Relaxed crystal structures

In31WTe16S32 (Cm), relaxed in r2SCAN+rVV10:
{"group": "Cm", "cell": {"a": 26.376, "b": 15.031, "c": 14.992, "beta": 124.22}, "sites": [["In", "2a", 0, 0, 0], ["In", "2a", 0.0004, 0, 0.2712], ["In", "2a", 0.0009, 0, 0.7717], ["In", "2a", 0.0015, 0, 0.5011], ["In", "2a", 0.4975, 0, 0.7728], ["In", "2a", 0.5011, 0, 0.2673], ["In", "2a", 0.5007, 0, 0.4986], ["In", "4b", 0.1253, 0.1357, 0.0113], ["In", "4b", 0.1251, 0.3652, 0.0132], ["In", "4b", 0.1258, 0.1361, 0.5102], ["In", "4b", 0.1261, 0.3654, 0.5105], ["In", "4b", 0.2499, 0.2481, 0.9982], ["In", "4b", 0.2509, 0.25, 0.2708], ["In", "4b", 0.2511, 0.2504, 0.4999], ["In", "4b", 0.2506, 0.2508, 0.77], ["In", "4b", 0.3752, 0.3854, 0.0112], ["In", "4b", 0.3755, 0.1141, 0.5105], ["In", "4b", 0.3763, 0.3855, 0.5114], ["In", "4b", 0.377, 0.1139, 0.0061], ["W", "2a", 0.5068, 0, 0.0138], ["Te", "2a", 0.0838, 0, 0.2181], ["Te", "2a", 0.0847, 0, 0.7194], ["Te", "2a", 0.2086, 0, 0.0926], ["Te", "2a", 0.2087, 0, 0.5926], ["Te", "2a", 0.5814, 0, 0.7184], ["Te", "2a", 0.5905, 0, 0.2257], ["Te", "2a", 0.7091, 0, 0.0914], ["Te", "2a", 0.71, 0, 0.5995], ["Te", "4b", 0.3337, 0.2482, 0.2164], ["Te", "4b", 0.3346, 0.2509, 0.7181], ["Te", "4b", 0.4592, 0.2492, 0.5951], ["Te", "4b", 0.4593, 0.2508, 0.0934], ["S", "2a", 0.385, 0, 0.6438], ["S", "2a", 0.388, 0, 0.1411], ["S", "2a", 0.3877, 0, 0.3995], ["S", "2a", 0.3967, 0, 0.903], ["S", "2a", 0.8874, 0, 0.146], ["S", "2a", 0.8872, 0, 0.9001], ["S", "2a", 0.8879, 0, 0.6458], ["S", "2a", 0.8886, 0, 0.401], ["S", "4b", 0.0124, 0.1228, 0.8978], ["S", "4b", 0.0115, 0.3846, 0.9107], ["S", "4b", 0.0128, 0.1228, 0.3978], ["S", "4b", 0.0132, 0.3781, 0.3956], ["S", "4b", 0.1368, 0.2508, 0.9005], ["S", "4b", 0.1378, 0.2496, 0.147], ["S", "4b", 0.1377, 0.2505, 0.6448], ["S", "4b", 0.1382, 0.2507, 0.3999], ["S", "4b", 0.2623, 0.3722, 0.8975], ["S", "4b", 0.2627, 0.1275, 0.3972], ["S", "4b", 0.2633, 0.3729, 0.3974], ["S", "4b", 0.2636, 0.1267, 0.8956]]}

In31ZrTe16S32 (Cm), relaxed in r2SCAN+rVV10:
{"group": "Cm", "cell": {"a": 26.546, "b": 15.024, "c": 15.116, "beta": 124.68}, "sites": [["In", "2a", 0, 0, 0], ["In", "2a", 0.0004, 0, 0.2287], ["In", "2a", 0.0003, 0, 0.5002], ["In", "2a", 0.4934, 0, 0.2276], ["In", "2a", 0.4999, 0, 0.5034], ["In", "2a", 0.4997, 0, 0.7297], ["In", "2a", 0.9999, 0, 0.7281], ["In", "4b", 0.1233, 0.3861, 0.4872], ["In", "4b", 0.1249, 0.1145, 0.4891], ["In", "4b", 0.1252, 0.1143, 0.9895], ["In", "4b", 0.128, 0.3848, 0.9867], ["In", "4b", 0.2493, 0.2507, 0.4977], ["In", "4b", 0.2499, 0.2515, 0.7263], ["In", "4b", 0.2511, 0.2498, 0.2282], ["In", "4b", 0.2518, 0.2463, 0.0001], ["In", "4b", 0.3748, 0.1345, 0.9819], ["In", "4b", 0.3748, 0.1346, 0.4887], ["In", "4b", 0.3751, 0.3639, 0.4888], ["In", "4b", 0.3755, 0.3637, 0.9898], ["Zr", "2a", 0.5068, 0, 0.0068], ["Te", "2a", 0.2907, 0, 0.4043], ["Te", "2a", 0.2907, 0, 0.8995], ["Te", "2a", 0.4124, 0, 0.2885], ["Te", "2a", 0.4177, 0, 0.7836], ["Te", "2a", 0.7922, 0, 0.4051], ["Te", "2a", 0.7926, 0, 0.9087], ["Te", "2a", 0.9175, 0, 0.7817], ["Te", "2a", 0.9177, 0, 0.2816], ["Te", "4b", 0.041, 0.2492, 0.4062], ["Te", "4b", 0.043, 0.2519, 0.9077], ["Te", "4b", 0.1674, 0.2513, 0.2791], ["Te", "4b", 0.1683, 0.2488, 0.782], ["S", "2a", 0.1129, 0, 0.0992], ["S", "2a", 0.1132, 0, 0.3553], ["S", "2a", 0.1131, 0, 0.5994], ["S", "2a", 0.1128, 0, 0.8551], ["S", "2a", 0.6086, 0, 0.3519], ["S", "2a", 0.6125, 0, 0.5994], ["S", "2a", 0.6136, 0, 0.8527], ["S", "2a", 0.6191, 0, 0.1022], ["S", "4b", 0.2364, 0.3732, 0.5989], ["S", "4b", 0.2382, 0.1263, 0.1023], ["S", "4b", 0.2377, 0.1285, 0.6007], ["S", "4b", 0.2405, 0.3708, 0.1012], ["S", "4b", 0.3622, 0.2499, 0.5977], ["S", "4b", 0.3631, 0.2524, 0.8524], ["S", "4b", 0.3645, 0.2456, 0.0975], ["S", "4b", 0.3637, 0.2494, 0.3555], ["S", "4b", 0.488, 0.1184, 0.0988], ["S", "4b", 0.4879, 0.1232, 0.6053], ["S", "4b", 0.4883, 0.3775, 0.1023], ["S", "4b", 0.488, 0.3776, 0.6022]]}

In31TcTe16S32 (P1), relaxed in r2SCAN+rVV10:
{"group": "P1", "cell": {"a": 15.037, "b": 15.071, "c": 15.215, "alpha": 119.56, "beta": 119.59, "gamma": 89.99}, "sites": [["Tc", "1a", 0.4973, 0.3995, 0.508], ["In", "1a", 0.2398, 0.3673, 0.2457], ["In", "1a", 0.4953, 0.1179, 0.5033], ["In", "1a", 0.0124, 0.3746, 0.2515], ["In", "1a", 0.5028, 0.3885, 1.0038], ["In", "1a", 0.2413, 0.3742, 0.7511], ["In", "1a", 0.5004, 0.1146, 0.9999], ["In", "1a", 0.0134, 0.3733, 0.7517], ["In", "1a", 0.4995, 0.8883, 0.4995], ["In", "1a", 0.2381, 0.8739, 0.2491], ["In", "1a", 0.4949, 0.6152, 0.4952], ["In", "1a", 0.0093, 0.8739, 0.2486], ["In", "1a", 0.5004, 0.8858, 0.9991], ["In", "1a", 0.2389, 0.8744, 0.7492], ["In", "1a", 0.5001, 0.6159, 1.0016], ["In", "1a", 0.01, 0.8741, 0.7491], ["In", "1a", 1.0009, 0.3857, 0.502], ["In", "1a", 0.7395, 0.375, 0.252], ["In", "1a", 1.001, 0.1141, 0.5013], ["In", "1a", 0.5066, 0.3709, 0.2473], ["In", "1a", 1.0021, 0.3868, 1.0024], ["In", "1a", 0.7409, 0.3688, 0.745], ["In", "1a", 0.9986, 0.1131, 0.9991], ["In", "1a", 0.5126, 0.3775, 0.7522], ["In", "1a", 0.9988, 0.8841, 0.4986], ["In", "1a", 0.7388, 0.876, 0.2506], ["In", "1a", 0.9999, 0.6134, 0.5003], ["In", "1a", 0.5096, 0.8772, 0.2502], ["In", "1a", 0.9986, 0.8843, 0.9983], ["In", "1a", 0.7379, 0.8745, 0.7479], ["In", "1a", 0.9992, 0.6129, 0.9979], ["In", "1a", 0.5102, 0.8762, 0.7489], ["Te", "1a", 0.2883, 0.2886, 0.0759], ["Te", "1a", 0.4414, 0.1933, 0.3577], ["Te", "1a", 0.2935, 0.2929, 0.5846], ["Te", "1a", 0.4195, 0.1701, 0.8361], ["Te", "1a", 0.291, 0.7932, 0.083], ["Te", "1a", 0.4155, 0.6709, 0.3303], ["Te", "1a", 0.2913, 0.7914, 0.5825], ["Te", "1a", 0.4179, 0.6672, 0.8339], ["Te", "1a", 0.7932, 0.2942, 0.0863], ["Te", "1a", 0.918, 0.1674, 0.3354], ["Te", "1a", 0.7957, 0.2876, 0.581], ["Te", "1a", 0.9176, 0.1683, 0.8351], ["Te", "1a", 0.7903, 0.7916, 0.0831], ["Te", "1a", 0.9161, 0.6656, 0.3334], ["Te", "1a", 0.791, 0.7904, 0.582], ["Te", "1a", 0.9151, 0.666, 0.8319], ["S", "1a", 0.1172, 0.4835, 0.2284], ["S", "1a", 0.3689, 0.4806, 0.4761], ["S", "1a", 0.1124, 0.238, 0.2257], ["S", "1a", 0.1111, 0.4878, 0.4774], ["S", "1a", 0.115, 0.4847, 0.7278], ["S", "1a", 0.3666, 0.4887, 0.9774], ["S", "1a", 0.1162, 0.2394, 0.7276], ["S", "1a", 0.1121, 0.4886, 0.9776], ["S", "1a", 0.1116, 0.9841, 0.2244], ["S", "1a", 0.3622, 0.9879, 0.4757], ["S", "1a", 0.1113, 0.7394, 0.2241], ["S", "1a", 0.1095, 0.9861, 0.4747], ["S", "1a", 0.1122, 0.9842, 0.7248], ["S", "1a", 0.3657, 0.9879, 0.9752], ["S", "1a", 0.1132, 0.7404, 0.7263], ["S", "1a", 0.1094, 0.9872, 0.9751], ["S", "1a", 0.613, 0.4856, 0.2299], ["S", "1a", 0.8662, 0.4878, 0.478], ["S", "1a", 0.6128, 0.2397, 0.2262], ["S", "1a", 0.5957, 0.4766, 0.4743], ["S", "1a", 0.6093, 0.4745, 0.7107], ["S", "1a", 0.865, 0.4859, 0.9729], ["S", "1a", 0.6144, 0.2424, 0.7298], ["S", "1a", 0.6123, 0.4914, 0.979], ["S", "1a", 0.6124, 0.9862, 0.2253], ["S", "1a", 0.8656, 0.988, 0.4765], ["S", "1a", 0.6122, 0.7429, 0.2276], ["S", "1a", 0.6076, 0.993, 0.4758], ["S", "1a", 0.613, 0.9864, 0.7253], ["S", "1a", 0.8639, 0.9865, 0.9741], ["S", "1a", 0.6104, 0.7406, 0.7226], ["S", "1a", 0.6105, 0.9882, 0.975]]}

In31RhTe16S32 (P1), relaxed in r2SCAN+rVV10:
{"group": "P1", "cell": {"a": 15.025, "b": 15.066, "c": 15.197, "alpha": 119.53, "beta": 119.5, "gamma": 90.09}, "sites": [["Rh", "1a", 0.5065, 0.3896, 0.4946], ["In", "1a", 0.2392, 0.3678, 0.2415], ["In", "1a", 0.5001, 0.1166, 0.5038], ["In", "1a", 0.0132, 0.3741, 0.2507], ["In", "1a", 0.5039, 0.388, 1.0013], ["In", "1a", 0.2414, 0.3739, 0.7516], ["In", "1a", 0.4997, 0.116, 1.0015], ["In", "1a", 0.0121, 0.3738, 0.7504], ["In", "1a", 0.501, 0.8872, 0.5], ["In", "1a", 0.2397, 0.8747, 0.2508], ["In", "1a", 0.4976, 0.6167, 0.4983], ["In", "1a", 0.01, 0.8746, 0.2491], ["In", "1a", 0.4998, 0.8863, 0.9991], ["In", "1a", 0.2391, 0.875, 0.7495], ["In", "1a", 0.4995, 0.615, 0.9993], ["In", "1a", 0.0096, 0.8725, 0.7481], ["In", "1a", 1.0031, 0.3856, 0.5019], ["In", "1a", 0.7406, 0.3741, 0.2514], ["In", "1a", 1.0013, 0.1142, 0.5011], ["In", "1a", 0.5102, 0.3753, 0.251], ["In", "1a", 1, 0.3862, 1.0003], ["In", "1a", 0.7388, 0.3739, 0.7466], ["In", "1a", 0.9978, 0.1124, 0.9975], ["In", "1a", 0.5102, 0.3783, 0.745], ["In", "1a", 0.999, 0.8841, 0.4981], ["In", "1a", 0.739, 0.876, 0.2496], ["In", "1a", 1.0013, 0.6131, 0.4995], ["In", "1a", 0.5098, 0.8757, 0.2491], ["In", "1a", 1.0003, 0.885, 0.9997], ["In", "1a", 0.7385, 0.8729, 0.7491], ["In", "1a", 0.9999, 0.6137, 0.999], ["In", "1a", 0.5106, 0.8778, 0.7504], ["Te", "1a", 0.2926, 0.2908, 0.0762], ["Te", "1a", 0.4056, 0.1864, 0.3533], ["Te", "1a", 0.2907, 0.2928, 0.5827], ["Te", "1a", 0.42, 0.1692, 0.8356], ["Te", "1a", 0.2911, 0.792, 0.0831], ["Te", "1a", 0.4159, 0.6692, 0.3317], ["Te", "1a", 0.2919, 0.7919, 0.5828], ["Te", "1a", 0.4166, 0.6679, 0.833], ["Te", "1a", 0.7939, 0.2923, 0.0852], ["Te", "1a", 0.9187, 0.1673, 0.3348], ["Te", "1a", 0.794, 0.2899, 0.5822], ["Te", "1a", 0.9167, 0.1676, 0.8334], ["Te", "1a", 0.7912, 0.7921, 0.0826], ["Te", "1a", 0.9168, 0.6655, 0.3327], ["Te", "1a", 0.7904, 0.7882, 0.5818], ["Te", "1a", 0.9167, 0.6667, 0.8329], ["S", "1a", 0.1168, 0.4836, 0.2267], ["S", "1a", 0.3763, 0.4714, 0.4667], ["S", "1a", 0.1135, 0.2382, 0.2238], ["S", "1a", 0.113, 0.4879, 0.4768], ["S", "1a", 0.1152, 0.4849, 0.7277], ["S", "1a", 0.3675, 0.4884, 0.9778], ["S", "1a", 0.1144, 0.2396, 0.7273], ["S", "1a", 0.1112, 0.4881, 0.9764], ["S", "1a", 0.1134, 0.9851, 0.2258], ["S", "1a", 0.3652, 0.9877, 0.4771], ["S", "1a", 0.1121, 0.7401, 0.2253], ["S", "1a", 0.1104, 0.9869, 0.4753], ["S", "1a", 0.1115, 0.9838, 0.7243], ["S", "1a", 0.365, 0.9882, 0.9757], ["S", "1a", 0.1135, 0.7398, 0.7256], ["S", "1a", 0.1094, 0.9872, 0.9741], ["S", "1a", 0.6155, 0.4855, 0.2279], ["S", "1a", 0.8678, 0.4873, 0.4773], ["S", "1a", 0.613, 0.2412, 0.228], ["S", "1a", 0.6078, 0.4885, 0.4792], ["S", "1a", 0.6098, 0.4773, 0.7098], ["S", "1a", 0.8651, 0.4873, 0.9742], ["S", "1a", 0.6139, 0.2436, 0.7293], ["S", "1a", 0.6101, 0.49, 0.9729], ["S", "1a", 0.6124, 0.9863, 0.2254], ["S", "1a", 0.8656, 0.9875, 0.4756], ["S", "1a", 0.6124, 0.7418, 0.2257], ["S", "1a", 0.61, 0.9907, 0.4754], ["S", "1a", 0.6148, 0.9859, 0.7259], ["S", "1a", 0.8648, 0.9862, 0.9751], ["S", "1a", 0.6095, 0.7405, 0.7246], ["S", "1a", 0.6105, 0.99, 0.9764]]}

In31RhTe16S32 (Cm), relaxed in r2SCANh:
{"group": "Cm", "cell": {"a": 26.758, "b": 15.219, "c": 15.398, "beta": 124.74}, "sites": [["In", "2a", 0, 0, 0], ["In", "2a", 0.0003, 0, 0.2275], ["In", "2a", 0.0002, 0, 0.5004], ["In", "2a", 0.002, 0, 0.7289], ["In", "2a", 0.4953, 0, 0.5066], ["In", "2a", 0.5003, 0, 0.9906], ["In", "2a", 0.501, 0, 0.7314], ["In", "4b", 0.1252, 0.1368, 0.2379], ["In", "4b", 0.1258, 0.3637, 0.7413], ["In", "4b", 0.126, 0.3653, 0.2347], ["In", "4b", 0.1268, 0.1363, 0.7376], ["In", "4b", 0.2497, 0.2515, 0.4966], ["In", "4b", 0.2498, 0.2518, 0.7237], ["In", "4b", 0.2513, 0.2458, 0.2239], ["In", "4b", 0.254, 0.2486, 0.0004], ["In", "4b", 0.3738, 0.114, 0.7349], ["In", "4b", 0.3764, 0.3862, 0.2421], ["In", "4b", 0.3756, 0.3866, 0.7379], ["In", "4b", 0.3837, 0.1133, 0.2491], ["Rh", "2a", 0.5141, 0, 0.233], ["Te", "2a", 0.0797, 0, 0.4425], ["Te", "2a", 0.0802, 0, 0.9439], ["Te", "2a", 0.2053, 0, 0.3186], ["Te", "2a", 0.2071, 0, 0.8136], ["Te", "2a", 0.5646, 0, 0.4293], ["Te", "2a", 0.5839, 0, 0.9431], ["Te", "2a", 0.7061, 0, 0.8197], ["Te", "2a", 0.7077, 0, 0.3148], ["Te", "4b", 0.3293, 0.2486, 0.4394], ["Te", "4b", 0.3312, 0.2502, 0.9382], ["Te", "4b", 0.4551, 0.2493, 0.8182], ["Te", "4b", 0.4598, 0.2543, 0.3268], ["S", "2a", 0.3844, 0, 0.3719], ["S", "2a", 0.3879, 0, 0.8668], ["S", "2a", 0.3888, 0, 0.6318], ["S", "2a", 0.413, 0, 0.1646], ["S", "2a", 0.8882, 0, 0.3726], ["S", "2a", 0.8882, 0, 0.8695], ["S", "2a", 0.8888, 0, 0.1352], ["S", "2a", 0.8899, 0, 0.6337], ["S", "4b", 0.0132, 0.1195, 0.1265], ["S", "4b", 0.0134, 0.3785, 0.6329], ["S", "4b", 0.0139, 0.3931, 0.1277], ["S", "4b", 0.0149, 0.1192, 0.6283], ["S", "4b", 0.1378, 0.2529, 0.367], ["S", "4b", 0.1381, 0.2526, 0.632], ["S", "4b", 0.1389, 0.2485, 0.131], ["S", "4b", 0.1416, 0.2475, 0.8728], ["S", "4b", 0.262, 0.132, 0.6224], ["S", "4b", 0.2635, 0.3706, 0.6237], ["S", "4b", 0.2646, 0.3671, 0.1259], ["S", "4b", 0.2705, 0.1287, 0.1283]]}

In31MoTe16S32 (Cm), relaxed in r2SCAN+rVV10:
{"group": "Cm", "cell": {"a": 26.376, "b": 15.031, "c": 14.976, "beta": 124.16}, "sites": [["In", "2a", 0, 0, 0], ["In", "2a", 0.0004, 0, 0.2711], ["In", "2a", 0.0013, 0, 0.5009], ["In", "2a", 0.0008, 0, 0.7716], ["In", "2a", 0.4974, 0, 0.7734], ["In", "2a", 0.5007, 0, 0.4983], ["In", "2a", 0.5023, 0, 0.2671], ["In", "4b", 0.1253, 0.1358, 0.0113], ["In", "4b", 0.1246, 0.3654, 0.0146], ["In", "4b", 0.1255, 0.1361, 0.5103], ["In", "4b", 0.1263, 0.3654, 0.5104], ["In", "4b", 0.2497, 0.2491, 0.9988], ["In", "4b", 0.2501, 0.2508, 0.7701], ["In", "4b", 0.2507, 0.25, 0.2712], ["In", "4b", 0.2512, 0.25, 0.5005], ["In", "4b", 0.375, 0.3855, 0.0106], ["In", "4b", 0.3761, 0.1137, 0.0049], ["In", "4b", 0.3757, 0.1141, 0.5103], ["In", "4b", 0.3761, 0.3854, 0.5114], ["Mo", "2a", 0.5031, 0, 0.0089], ["Te", "2a", 0.0838, 0, 0.218], ["Te", "2a", 0.0846, 0, 0.7191], ["Te", "2a", 0.2084, 0, 0.0922], ["Te", "2a", 0.2084, 0, 0.5932], ["Te", "2a", 0.5808, 0, 0.7186], ["Te", "2a", 0.5905, 0, 0.223], ["Te", "2a", 0.7085, 0, 0.0922], ["Te", "2a", 0.7101, 0, 0.6003], ["Te", "4b", 0.3336, 0.2487, 0.2169], ["Te", "4b", 0.3344, 0.2507, 0.7188], ["Te", "4b", 0.4591, 0.2493, 0.5951], ["Te", "4b", 0.4587, 0.2504, 0.0924], ["S", "2a", 0.3852, 0, 0.6439], ["S", "2a", 0.3878, 0, 0.3992], ["S", "2a", 0.389, 0, 0.1414], ["S", "2a", 0.3924, 0, 0.8971], ["S", "2a", 0.8874, 0, 0.1458], ["S", "2a", 0.8872, 0, 0.8998], ["S", "2a", 0.8884, 0, 0.4009], ["S", "2a", 0.888, 0, 0.6461], ["S", "4b", 0.011, 0.3833, 0.9092], ["S", "4b", 0.0124, 0.1228, 0.8978], ["S", "4b", 0.0127, 0.1229, 0.3977], ["S", "4b", 0.0134, 0.3783, 0.3953], ["S", "4b", 0.1373, 0.2507, 0.6448], ["S", "4b", 0.1367, 0.2518, 0.9012], ["S", "4b", 0.1376, 0.2489, 0.1477], ["S", "4b", 0.1384, 0.2504, 0.4002], ["S", "4b", 0.2622, 0.3726, 0.8976], ["S", "4b", 0.2629, 0.1272, 0.3977], ["S", "4b", 0.2629, 0.1271, 0.8961], ["S", "4b", 0.2633, 0.3728, 0.398]]}

In31HfTe16S32 (P1), relaxed in r2SCAN+rVV10:
{"group": "P1", "cell": {"a": 15.032, "b": 15.132, "c": 15.263, "alpha": 119.79, "beta": 119.71, "gamma": 89.82}, "sites": [["Hf", "1a", 0.5089, 0.3987, 0.5126], ["In", "1a", 0.2386, 0.3625, 0.2509], ["In", "1a", 0.5034, 0.1183, 0.501], ["In", "1a", 0.0093, 0.3741, 0.2497], ["In", "1a", 0.499, 0.3879, 1.0029], ["In", "1a", 0.2386, 0.3749, 0.7508], ["In", "1a", 0.5008, 0.1139, 1], ["In", "1a", 0.0111, 0.3752, 0.751], ["In", "1a", 0.5044, 0.8929, 0.4997], ["In", "1a", 0.2428, 0.8732, 0.2478], ["In", "1a", 0.4611, 0.6141, 0.4732], ["In", "1a", 0.0136, 0.8753, 0.2498], ["In", "1a", 0.5003, 0.885, 0.9978], ["In", "1a", 0.2388, 0.8755, 0.7488], ["In", "1a", 0.4999, 0.6153, 0.9998], ["In", "1a", 0.0086, 0.8744, 0.747], ["In", "1a", 0.9987, 0.3861, 0.5004], ["In", "1a", 0.7382, 0.3768, 0.251], ["In", "1a", 1.0007, 0.1137, 0.4998], ["In", "1a", 0.5071, 0.3705, 0.2477], ["In", "1a", 1.0077, 0.387, 1.006], ["In", "1a", 0.7452, 0.3711, 0.7573], ["In", "1a", 0.9913, 0.1086, 0.9941], ["In", "1a", 0.5095, 0.3701, 0.7525], ["In", "1a", 1.0004, 0.8851, 0.4983], ["In", "1a", 0.7399, 0.875, 0.2475], ["In", "1a", 0.9998, 0.6145, 0.5001], ["In", "1a", 0.5108, 0.8738, 0.2496], ["In", "1a", 0.9987, 0.8827, 0.9967], ["In", "1a", 0.7322, 0.863, 0.7383], ["In", "1a", 1.0035, 0.6144, 1.0023], ["In", "1a", 0.5105, 0.8756, 0.7473], ["Te", "1a", 0.288, 0.2848, 0.0819], ["Te", "1a", 0.4276, 0.1784, 0.3418], ["Te", "1a", 0.2912, 0.2905, 0.5846], ["Te", "1a", 0.4166, 0.1696, 0.8367], ["Te", "1a", 0.2919, 0.7982, 0.0788], ["Te", "1a", 0.4207, 0.6833, 0.3135], ["Te", "1a", 0.2905, 0.7938, 0.5817], ["Te", "1a", 0.4178, 0.6662, 0.8326], ["Te", "1a", 0.7899, 0.2952, 0.084], ["Te", "1a", 0.9168, 0.1678, 0.3352], ["Te", "1a", 0.7911, 0.2944, 0.5859], ["Te", "1a", 0.9167, 0.1693, 0.8354], ["Te", "1a", 0.7942, 0.7916, 0.0828], ["Te", "1a", 0.918, 0.6663, 0.3336], ["Te", "1a", 0.7901, 0.7884, 0.577], ["Te", "1a", 0.9176, 0.6637, 0.8336], ["S", "1a", 0.1204, 0.4818, 0.2317], ["S", "1a", 0.3615, 0.4674, 0.4801], ["S", "1a", 0.104, 0.2332, 0.2212], ["S", "1a", 0.1092, 0.4868, 0.4759], ["S", "1a", 0.1123, 0.4851, 0.7265], ["S", "1a", 0.3654, 0.4904, 0.9768], ["S", "1a", 0.1128, 0.2407, 0.7263], ["S", "1a", 0.1134, 0.4877, 0.9776], ["S", "1a", 0.1139, 0.9827, 0.2228], ["S", "1a", 0.3674, 0.9944, 0.4746], ["S", "1a", 0.1176, 0.7422, 0.2281], ["S", "1a", 0.1115, 0.988, 0.4759], ["S", "1a", 0.1118, 0.9849, 0.7246], ["S", "1a", 0.3661, 0.9879, 0.9749], ["S", "1a", 0.1137, 0.7418, 0.7259], ["S", "1a", 0.1068, 0.9871, 0.973], ["S", "1a", 0.6096, 0.4853, 0.2287], ["S", "1a", 0.8652, 0.4894, 0.4771], ["S", "1a", 0.614, 0.2411, 0.227], ["S", "1a", 0.5968, 0.4923, 0.4733], ["S", "1a", 0.6162, 0.4829, 0.7312], ["S", "1a", 0.8715, 0.4891, 0.9823], ["S", "1a", 0.6146, 0.2396, 0.7291], ["S", "1a", 0.6104, 0.4879, 0.978], ["S", "1a", 0.6126, 0.9837, 0.2234], ["S", "1a", 0.866, 0.9874, 0.474], ["S", "1a", 0.6155, 0.7418, 0.2256], ["S", "1a", 0.6156, 0.9965, 0.4769], ["S", "1a", 0.615, 0.9843, 0.7243], ["S", "1a", 0.8589, 0.9785, 0.9661], ["S", "1a", 0.6, 0.7331, 0.7091], ["S", "1a", 0.6101, 0.9874, 0.9738]]}

In31RuTe16S32 (Cm), relaxed in r2SCAN+rVV10:
{"group": "Cm", "cell": {"a": 26.342, "b": 15.031, "c": 14.966, "beta": 124.13}, "sites": [["In", "2a", 0, 0, 0], ["In", "2a", 0, 0, 0.2801], ["In", "2a", 0.0019, 0, 0.7687], ["In", "2a", 0.4989, 0, 0.505], ["In", "2a", 0.5001, 0, 0.2769], ["In", "2a", 0.4995, 0, 0.7763], ["In", "2a", 0.5007, 0, 0.0065], ["In", "4b", 0.1242, 0.3637, 0.5161], ["In", "4b", 0.1249, 0.1331, 0.525], ["In", "4b", 0.125, 0.3642, 0.0161], ["In", "4b", 0.1255, 0.1351, 0.0141], ["In", "4b", 0.2483, 0.2496, 0.5036], ["In", "4b", 0.2492, 0.2483, 0.2753], ["In", "4b", 0.2512, 0.2511, 0.0066], ["In", "4b", 0.2505, 0.2513, 0.7772], ["In", "4b", 0.3739, 0.1143, 0.516], ["In", "4b", 0.3752, 0.3852, 0.5088], ["In", "4b", 0.3756, 0.1147, 0.0168], ["In", "4b", 0.3763, 0.3861, 0.0164], ["Ru", "2a", 0.9968, 0, 0.5045], ["Te", "2a", 0.0813, 0, 0.22], ["Te", "2a", 0.0844, 0, 0.7103], ["Te", "2a", 0.2091, 0, 0.099], ["Te", "2a", 0.21, 0, 0.6028], ["Te", "2a", 0.583, 0, 0.723], ["Te", "2a", 0.5841, 0, 0.2248], ["Te", "2a", 0.7071, 0, 0.5948], ["Te", "2a", 0.7081, 0, 0.1003], ["Te", "4b", 0.3329, 0.2517, 0.7216], ["Te", "4b", 0.334, 0.2493, 0.2249], ["Te", "4b", 0.4579, 0.2487, 0.5966], ["Te", "4b", 0.4593, 0.2502, 0.1009], ["S", "2a", 0.3861, 0, 0.4047], ["S", "2a", 0.3865, 0, 0.6514], ["S", "2a", 0.3872, 0, 0.1512], ["S", "2a", 0.3877, 0, 0.9061], ["S", "2a", 0.8872, 0, 0.151], ["S", "2a", 0.8872, 0, 0.9035], ["S", "2a", 0.8885, 0, 0.6446], ["S", "2a", 0.8911, 0, 0.4015], ["S", "4b", 0.011, 0.1115, 0.4202], ["S", "4b", 0.0113, 0.377, 0.4027], ["S", "4b", 0.012, 0.3771, 0.9031], ["S", "4b", 0.0127, 0.1216, 0.8968], ["S", "4b", 0.1352, 0.2455, 0.4076], ["S", "4b", 0.1363, 0.2484, 0.1494], ["S", "4b", 0.1372, 0.2525, 0.6548], ["S", "4b", 0.1382, 0.251, 0.9054], ["S", "4b", 0.2609, 0.1264, 0.4023], ["S", "4b", 0.2617, 0.3719, 0.4011], ["S", "4b", 0.2627, 0.1282, 0.9035], ["S", "4b", 0.2633, 0.3738, 0.9044]]}

In31OsTe16S32 (Cm), relaxed in r2SCAN+rVV10:
{"group": "Cm", "cell": {"a": 26.368, "b": 15.029, "c": 14.989, "beta": 124.22}, "sites": [["In", "2a", 0, 0, 0], ["In", "2a", 0, 0, 0.4892], ["In", "2a", 0.0012, 0, 0.7692], ["In", "2a", 0.5003, 0, 0.7623], ["In", "2a", 0.501, 0, 0.4918], ["In", "2a", 0.5021, 0, 0.2638], ["In", "2a", 0.5016, 0, 0.9925], ["In", "4b", 0.1247, 0.1138, 0.7521], ["In", "4b", 0.1254, 0.3853, 0.7519], ["In", "4b", 0.1261, 0.1154, 0.2587], ["In", "4b", 0.1271, 0.3858, 0.2527], ["In", "4b", 0.25, 0.249, 0.7624], ["In", "4b", 0.2505, 0.2486, 0.9916], ["In", "4b", 0.2519, 0.2517, 0.4936], ["In", "4b", 0.2529, 0.2503, 0.2656], ["In", "4b", 0.376, 0.1358, 0.7528], ["In", "4b", 0.3758, 0.3649, 0.755], ["In", "4b", 0.3756, 0.3669, 0.2444], ["In", "4b", 0.3768, 0.1364, 0.2527], ["Os", "2a", 0.0031, 0, 0.2623], ["Te", "2a", 0.2929, 0, 0.6687], ["Te", "2a", 0.294, 0, 0.1738], ["Te", "2a", 0.4171, 0, 0.544], ["Te", "2a", 0.4182, 0, 0.0458], ["Te", "2a", 0.7903, 0, 0.1653], ["Te", "2a", 0.7921, 0, 0.6703], ["Te", "2a", 0.9167, 0, 0.0566], ["Te", "2a", 0.919, 0, 0.55], ["Te", "4b", 0.0417, 0.2498, 0.668], ["Te", "4b", 0.043, 0.2514, 0.1714], ["Te", "4b", 0.1672, 0.2504, 0.544], ["Te", "4b", 0.1683, 0.2482, 0.0475], ["S", "2a", 0.1083, 0, 0.3634], ["S", "2a", 0.1134, 0, 0.124], ["S", "2a", 0.1133, 0, 0.6174], ["S", "2a", 0.1139, 0, 0.8651], ["S", "2a", 0.6133, 0, 0.8625], ["S", "2a", 0.6139, 0, 0.6177], ["S", "2a", 0.6146, 0, 0.1174], ["S", "2a", 0.615, 0, 0.3638], ["S", "4b", 0.2377, 0.1262, 0.8643], ["S", "4b", 0.2383, 0.3718, 0.8654], ["S", "4b", 0.2396, 0.1281, 0.3681], ["S", "4b", 0.2401, 0.3735, 0.3665], ["S", "4b", 0.363, 0.2491, 0.8635], ["S", "4b", 0.3637, 0.2479, 0.1144], ["S", "4b", 0.3648, 0.2516, 0.6197], ["S", "4b", 0.3659, 0.2541, 0.3617], ["S", "4b", 0.489, 0.1228, 0.8656], ["S", "4b", 0.4886, 0.3781, 0.8721], ["S", "4b", 0.4898, 0.1229, 0.366], ["S", "4b", 0.4897, 0.3893, 0.3479]]}
